Relaxed structures: AgTe2O5

Biaxial strain was applied to AgTe2O5 in the (001) plane. Positive strain is tensile. Indices refer to the conventional cell of the ordered crystal (C2/c). The atoms and the rest of the lattice relaxed, so that the only stress is the imposed one.

AgTe2O5 (C2/c), -1.6% biaxial strain in the (001) plane, relaxed in r2SCAN+D3(BJ) (VASP):
{"group": "C2/c", "cell": {"a": 12.354, "b": 5.247, "c": 7.947, "beta": 114.16}, "sites": [["Ag", "4a", 0, 0, 0], ["O", "4e", 0, 0.4022, 0.75], ["O", "8f", 0.1405, 0.2582, 0.1517], ["O", "8f", 0.1471, 0.2222, 0.5094], ["Te", "8f", 0.1643, 0.4748, 0.3498]]}

AgTe2O5 (C2/c), -1.6% biaxial strain in the (001) plane, relaxed in rev-vdW-DF2 (VASP):
{"group": "C2/c", "cell": {"a": 12.281, "b": 5.355, "c": 7.813, "beta": 112.43}, "sites": [["Ag", "4a", 0, 0, 0], ["O", "4e", 0, 0.4028, 0.75], ["O", "8f", 0.1427, 0.2534, 0.1465], ["O", "8f", 0.1468, 0.2252, 0.5153], ["Te", "8f", 0.1652, 0.4745, 0.3478]]}

AgTe2O5 (C2/c), -0.8% biaxial strain in the (001) plane, relaxed in r2SCAN+D3(BJ) (VASP):
{"group": "C2/c", "cell": {"a": 12.454, "b": 5.289, "c": 7.879, "beta": 114.3}, "sites": [["Ag", "4a", 0, 0, 0], ["O", "4e", 0, 0.4045, 0.75], ["O", "8f", 0.139, 0.2598, 0.1482], ["O", "8f", 0.1469, 0.2214, 0.5095], ["Te", "8f", 0.163, 0.4733, 0.3491]]}

AgTe2O5 (C2/c), -0.8% biaxial strain in the (001) plane, relaxed in rev-vdW-DF2 (VASP):
{"group": "C2/c", "cell": {"a": 12.381, "b": 5.399, "c": 7.751, "beta": 112.61}, "sites": [["Ag", "4a", 0, 0, 0], ["O", "4e", 0, 0.4057, 0.75], ["O", "8f", 0.1414, 0.2543, 0.1432], ["O", "8f", 0.1465, 0.2245, 0.5155], ["Te", "8f", 0.1639, 0.4727, 0.3469]]}

AgTe2O5 (C2/c), +0.8% biaxial strain in the (001) plane, relaxed in r2SCAN+D3(BJ) (VASP):
{"group": "C2/c", "cell": {"a": 12.652, "b": 5.375, "c": 7.767, "beta": 114.47}, "sites": [["Ag", "4a", 0, 0, 0], ["O", "4e", 0, 0.4087, 0.75], ["O", "8f", 0.1362, 0.2609, 0.1429], ["O", "8f", 0.1461, 0.2214, 0.5107], ["Te", "8f", 0.1601, 0.4698, 0.3478]]}

AgTe2O5 (C2/c), +0.8% biaxial strain in the (001) plane, relaxed in rev-vdW-DF2 (VASP):
{"group": "C2/c", "cell": {"a": 12.58, "b": 5.486, "c": 7.657, "beta": 112.94}, "sites": [["Ag", "4a", 0, 0, 0], ["O", "4e", 0, 0.4114, 0.75], ["O", "8f", 0.1389, 0.2544, 0.1384], ["O", "8f", 0.1459, 0.2245, 0.5165], ["Te", "8f", 0.1613, 0.4685, 0.3454]]}

AgTe2O5 (C2/c), +1.6% biaxial strain in the (001) plane, relaxed in r2SCAN+D3(BJ) (VASP) (doubtful):
{"group": "C2/c", "cell": {"a": 12.752, "b": 5.417, "c": 7.717, "beta": 114.49}, "sites": [["Ag", "4a", 0, 0, 0], ["O", "4e", 0, 0.4105, 0.75], ["O", "8f", 0.1347, 0.2608, 0.1409], ["O", "8f", 0.1454, 0.2221, 0.5116], ["Te", "8f", 0.1585, 0.468, 0.3472]]}

AgTe2O5 (C2/c), +1.6% biaxial strain in the (001) plane, relaxed in rev-vdW-DF2 (VASP):
{"group": "C2/c", "cell": {"a": 12.68, "b": 5.53, "c": 7.618, "beta": 113.09}, "sites": [["Ag", "4a", 0, 0, 0], ["O", "4e", 0, 0.4139, 0.75], ["O", "8f", 0.1376, 0.2541, 0.1366], ["O", "8f", 0.1454, 0.225, 0.5174], ["Te", "8f", 0.16, 0.4663, 0.3447]]}

AgTe2O5 (C2/c), +1.6% biaxial strain in the (001) plane, other dimensions held, relaxed in r2SCAN+D3(BJ) (VASP):
{"group": "C2/c", "cell": {"a": 12.754, "b": 5.417, "c": 7.839, "beta": 114.72}, "sites": [["Ag", "4a", 0, 0, 0], ["O", "4e", 0, 0.4118, 0.75], ["O", "8f", 0.1352, 0.2596, 0.1431], ["O", "8f", 0.1454, 0.2209, 0.5091], ["Te", "8f", 0.1588, 0.4655, 0.3465]]}

AgTe2O5 (C2/c), +1.6% biaxial strain in the (001) plane, other dimensions held, relaxed in rev-vdW-DF2 (VASP):
{"group": "C2/c", "cell": {"a": 12.681, "b": 5.53, "c": 7.719, "beta": 113.11}, "sites": [["Ag", "4a", 0, 0, 0], ["O", "4e", 0, 0.415, 0.75], ["O", "8f", 0.138, 0.253, 0.1384], ["O", "8f", 0.1453, 0.2239, 0.5151], ["Te", "8f", 0.16, 0.464, 0.344]]}
